Relaxed crystal structures

Al2MoTe4 (R-3m), relaxed in r2SCAN+rVV10:
{"group": "R-3m", "cell": {"a": 4.148, "c": 41.809}, "sites": [["Al", "6c", 0, 0, 0.4293], ["Mo", "3a", 0, 0, 0], ["Te", "6c", 0, 0, 0.2088], ["Te", "6c", 0, 0, 0.3676]]}

Al2MoTe4 (R-3), relaxed in r2SCAN+rVV10:
{"group": "R-3", "cell": {"a": 11.19, "c": 36.35}, "sites": [["Mo", "18f", 0.1355, -0.0004, 0.0302], ["Te", "18f", 0.2835, 0.3072, 0.0306], ["Te", "6c", 0, 0, 0.0937], ["Te", "18f", 0.3542, -0.0044, 0.0696], ["Te", "6c", 0, 0, 0.2728], ["Te", "18f", 0.4497, 0.3658, 0.1515], ["Te", "6c", 0, 0, 0.4476], ["Al", "18f", 0.4094, 0.2479, 0.0816], ["Al", "18f", 0.3734, -0.0786, 0.1346]]}

Al2MoTe4 (C2/m), relaxed in r2SCAN+rVV10:
{"group": "C2/m", "cell": {"a": 71.27, "b": 4.392, "c": 8.541, "beta": 93.97}, "sites": [["Te", "4i", 0.0025, 0, 0.248], ["Al", "4i", 0.0205, 0, -0.0022], ["Te", "4i", 0.5431, 0, 0.9695], ["Te", "4i", 0.543, 0, 0.5053], ["Al", "4i", 0.5612, 0, 0.2425], ["Al", "4i", 0.0651, 0, 0.5425], ["Te", "4i", 0.0831, 0, 0.2821], ["Te", "4i", 0.0856, 0, 0.8096], ["Al", "4i", 0.6079, 0, 0.7883], ["Te", "4i", 0.6235, 0, 0.5242], ["Te", "4i", 0.6246, 0, 0.068], ["Al", "4i", 0.147, 0, 0.5578], ["Al", "4i", 0.1479, 0, 0.0615], ["Te", "4i", 0.1683, 0, 0.3247], ["Te", "4i", 0.1674, 0, 0.8181], ["Te", "4i", 0.7824, 0, 0.295], ["Te", "4i", 0.7631, 0, 0.6448], ["Te", "4i", 0.7053, 0, 0.0673], ["Mo", "4i", 0.7711, 0, 0.9688], ["Mo", "4i", 0.7345, 0, 0.8595], ["Mo", "4i", 0.7441, 0, 0.1689]]}

Al2MoTe4 (C2/m), relaxed in r2SCAN+rVV10:
{"group": "C2/m", "cell": {"a": 21.167, "b": 4.377, "c": 32.168, "beta": 110.76}, "sites": [["Te", "4i", 0.9584, 0, 0.0497], ["Al", "4i", 0.0699, 0, 0.0347], ["Te", "4i", 0.6441, 0, 0.0767], ["Al", "4i", 0.7268, 0, 0.0341], ["Te", "4i", 0.308, 0, 0.0544], ["Te", "4i", 0.1475, 0, 0.2916], ["Te", "4i", 0.2297, 0, 0.1917], ["Al", "4i", 0.2585, 0, 0.2763], ["Al", "4i", 0.1184, 0, 0.207], ["Te", "4i", 0.8345, 0, 0.3163], ["Te", "4i", 0.546, 0, 0.1632], ["Al", "4i", 0.9082, 0, 0.2671], ["Al", "4i", 0.4546, 0, 0.1991], ["Te", "4i", 0.4889, 0, 0.287], ["Te", "4i", 0.8735, 0, 0.1783], ["Te", "4i", 0.3507, 0, 0.6042], ["Te", "4i", 0.3133, 0, 0.4204], ["Te", "4i", 0.0851, 0, 0.4748], ["Mo", "4i", 0.3269, 0, 0.5114], ["Mo", "4i", 0.2205, 0, 0.5372], ["Mo", "4i", 0.2025, 0, 0.451]]}

Al2Te3 (C2/m), no spin, relaxed in r2SCAN+rVV10:
{"group": "C2/m", "cell": {"a": 21.878, "b": 4.151, "c": 7.526, "beta": 74.51}, "sites": [["Te", "4i", 0.9181, 0, 0.2174], ["Al", "4i", 0.0399, 0, 0.1341], ["Te", "4i", 0.5784, 0, 0.3099], ["Al", "4i", 0.6974, 0, 0.139], ["Te", "4i", 0.2605, 0, 0.2293]]}

Al2MoTe4 (P422), relaxed in r2SCAN+rVV10:
{"group": "P422", "cell": {"a": 7.815, "c": 6.847}, "sites": [["Mo", "2g", 0, 0, 0.1583], ["Al", "2e", 0.5, 0, 0], ["Al", "2f", 0.5, 0, 0.5], ["Te", "8p", 0.312, 0.1774, 0.2467]]}

Al2MoTe4 (C2/m), relaxed in r2SCAN+rVV10:
{"group": "C2/m", "cell": {"a": 21.218, "b": 4.377, "c": 29.965, "beta": 85.18}, "sites": [["Te", "4i", 0.9285, 0, 0.0525], ["Al", "4i", 0.0487, 0, 0.0332], ["Te", "4i", 0.595, 0, 0.0755], ["Al", "4i", 0.7069, 0, 0.0345], ["Te", "4i", 0.2743, 0, 0.0544], ["Te", "4i", 0.3187, 0, 0.2902], ["Te", "4i", 0.4657, 0, 0.1891], ["Al", "4i", 0.4399, 0, 0.2747], ["Al", "4i", 0.3452, 0, 0.2052], ["Te", "4i", -0.0151, 0, 0.3186], ["Te", "4i", 0.7962, 0, 0.1649], ["Al", "4i", 0.0982, 0, 0.2789], ["Al", "4i", 0.6866, 0, 0.2102], ["Te", "4i", 0.6659, 0, 0.2991], ["Te", "4i", 0.1194, 0, 0.1898], ["Te", "4i", 0.4051, 0, 0.4819], ["Te", "4i", 0.1824, 0, 0.6024], ["Te", "4i", 0.1617, 0, 0.4149], ["Mo", "4i", 0.1774, 0, 0.508], ["Mo", "4i", 0.2908, 0, 0.5399], ["Mo", "4i", 0.2816, 0, 0.4518]]}

Al2MoTe4 (P21/m), relaxed in r2SCAN+rVV10:
{"group": "P2_1/m", "cell": {"a": 11.224, "b": 4.367, "c": 28.25, "beta": 85.5}, "sites": [["Al", "2e", 0.1076, 0.25, 0.0194], ["Te", "2e", 0.2294, 0.25, 0.0917], ["Te", "2e", 0.8705, 0.25, 0.0383], ["Al", "2e", 0.4255, 0.25, 0.0405], ["Te", "2e", 0.4354, 0.25, 0.9455], ["Al", "2e", 0.293, 0.25, 0.2616], ["Te", "2e", 0.4144, 0.25, 0.3343], ["Te", "2e", 0.0552, 0.25, 0.2792], ["Al", "2e", 0.6078, 0.25, 0.2806], ["Te", "2e", 0.6185, 0.25, 0.1852], ["Al", "2e", 0.9217, 0.25, 0.7783], ["Te", "2e", 0.0438, 0.25, 0.8506], ["Te", "2e", 0.6845, 0.25, 0.7962], ["Al", "2e", 0.2425, 0.25, 0.8007], ["Te", "2e", 0.2528, 0.25, 0.7061], ["Te", "2e", 0.2929, 0.25, 0.4803], ["Te", "2e", 0.8761, 0.25, 0.6091], ["Te", "2e", 0.83, 0.25, 0.4105], ["Mo", "2e", 0.8629, 0.25, 0.5093], ["Mo", "2e", 0.0576, 0.25, 0.4487], ["Mo", "2e", 0.0794, 0.25, 0.542]]}

Al2MoTe4 (Cmcm), relaxed in r2SCAN+rVV10:
{"group": "Cmcm", "cell": {"a": 11.205, "b": 58.106, "c": 4.345}, "sites": [["Al", "8g", 0.1775, 0.1083, 0.25], ["Al", "8g", 0.1803, 0.7687, 0.25], ["Al", "8g", 0.1812, 0.3537, 0.25], ["Mo", "4c", 0, 0.4734, 0.25], ["Mo", "8g", 0.1198, 0.5132, 0.25], ["Te", "4c", 0, 0.0809, 0.25], ["Te", "4c", 0, 0.3272, 0.25], ["Te", "4c", 0, 0.5563, 0.25], ["Te", "4c", 0, 0.7953, 0.25], ["Te", "8g", 0.1766, 0.1541, 0.25], ["Te", "8g", 0.178, 0.723, 0.25], ["Te", "8g", 0.1802, 0.3992, 0.25], ["Te", "8g", 0.2449, 0.9715, 0.25]]}

Al2MoTe4 (Cmcm), relaxed in r2SCAN+rVV10:
{"group": "Cmcm", "cell": {"a": 12.795, "b": 53.534, "c": 4.349}, "sites": [["Te", "4c", 0, 0.5612, 0.25], ["Te", "8g", 0.2227, 0.4692, 0.25], ["Mo", "4c", 0, 0.4712, 0.25], ["Mo", "8g", 0.1047, 0.5144, 0.25], ["Te", "8g", 0.1633, 0.1623, 0.25], ["Te", "8g", 0.1678, 0.2769, 0.25], ["Te", "8g", 0.1658, 0.3895, 0.25], ["Al", "8g", 0.3514, 0.1408, 0.25], ["Al", "8g", 0.352, 0.2534, 0.25], ["Al", "8g", 0.3549, 0.3683, 0.25], ["Te", "4c", 0, 0.6723, 0.25], ["Te", "4c", 0, 0.785, 0.25], ["Te", "4c", 0, 0.9006, 0.25]]}

Al2WTe4 (P422), relaxed in r2SCAN+rVV10:
{"group": "P422", "cell": {"a": 7.802, "c": 6.855}, "sites": [["W", "2g", 0, 0, 0.167], ["Al", "2e", 0.5, 0, 0], ["Al", "2f", 0.5, 0, 0.5], ["Te", "8p", 0.3102, 0.1769, 0.2464]]}

Al2WTe4 (P21/m), no spin, relaxed in r2SCAN+rVV10:
{"group": "P2_1/m", "cell": {"a": 11.227, "b": 4.357, "c": 28.332, "beta": 85.61}, "sites": [["Al", "2e", 0.1077, 0.25, 0.0192], ["Te", "2e", 0.2297, 0.25, 0.0913], ["Te", "2e", 0.8708, 0.25, 0.0384], ["Al", "2e", 0.4257, 0.25, 0.0404], ["Te", "2e", 0.435, 0.25, 0.9456], ["Al", "2e", 0.2939, 0.25, 0.2611], ["Te", "2e", 0.4156, 0.25, 0.3335], ["Te", "2e", 0.0561, 0.25, 0.2789], ["Al", "2e", 0.6086, 0.25, 0.2799], ["Te", "2e", 0.6188, 0.25, 0.1847], ["Al", "2e", 0.9212, 0.25, 0.7785], ["Te", "2e", 0.0433, 0.25, 0.8507], ["Te", "2e", 0.6841, 0.25, 0.7967], ["Al", "2e", 0.2419, 0.25, 0.8011], ["Te", "2e", 0.2517, 0.25, 0.7068], ["Te", "2e", 0.2966, 0.25, 0.4807], ["Te", "2e", 0.8739, 0.25, 0.6098], ["Te", "2e", 0.8288, 0.25, 0.4092], ["W", "2e", 0.8616, 0.25, 0.509], ["W", "2e", 0.0587, 0.25, 0.4484], ["W", "2e", 0.08, 0.25, 0.5425]]}

Al2MoTe4 (P-1), relaxed in r2SCAN+rVV10:
{"group": "P-1", "cell": {"a": 7.208, "b": 8.258, "c": 22.036, "alpha": 79.64, "beta": 84.62, "gamma": 74.62}, "sites": [["Al", "2i", 0.0411, 0.4554, 0.0775], ["Al", "2i", 0.0524, 0.1061, 0.2641], ["Al", "2i", 0.0574, 0.6121, 0.2654], ["Al", "2i", 0.1262, 0.7705, 0.4312], ["Al", "2i", 0.1608, 0.4695, 0.5932], ["Al", "2i", 0.391, 0.0681, 0.6548], ["Mo", "2i", 0.0024, 0.2432, 0.9993], ["Mo", "2i", 0.0633, 0.9437, 0.0833], ["Mo", "2i", 0.2615, 0.9483, 0.9767], ["Te", "2i", 0.1813, 0.3634, 0.1984], ["Te", "2i", 0.2068, 0.765, 0.8886], ["Te", "2i", 0.2153, 0.4983, 0.3752], ["Te", "2i", 0.2071, 0.8513, 0.2051], ["Te", "2i", 0.2147, 0.2403, 0.8882], ["Te", "2i", 0.2307, 0.0396, 0.3705], ["Te", "2i", 0.2486, 0.1854, 0.5438], ["Te", "2i", 0.281, 0.721, 0.5357], ["Te", "2i", 0.3141, 0.3494, 0.7042], ["Te", "2i", 0.3138, 0.8005, 0.7163], ["Te", "2i", 0.3345, 0.1333, 0.0641], ["Te", "2i", 0.3381, 0.6495, 0.0605]]}
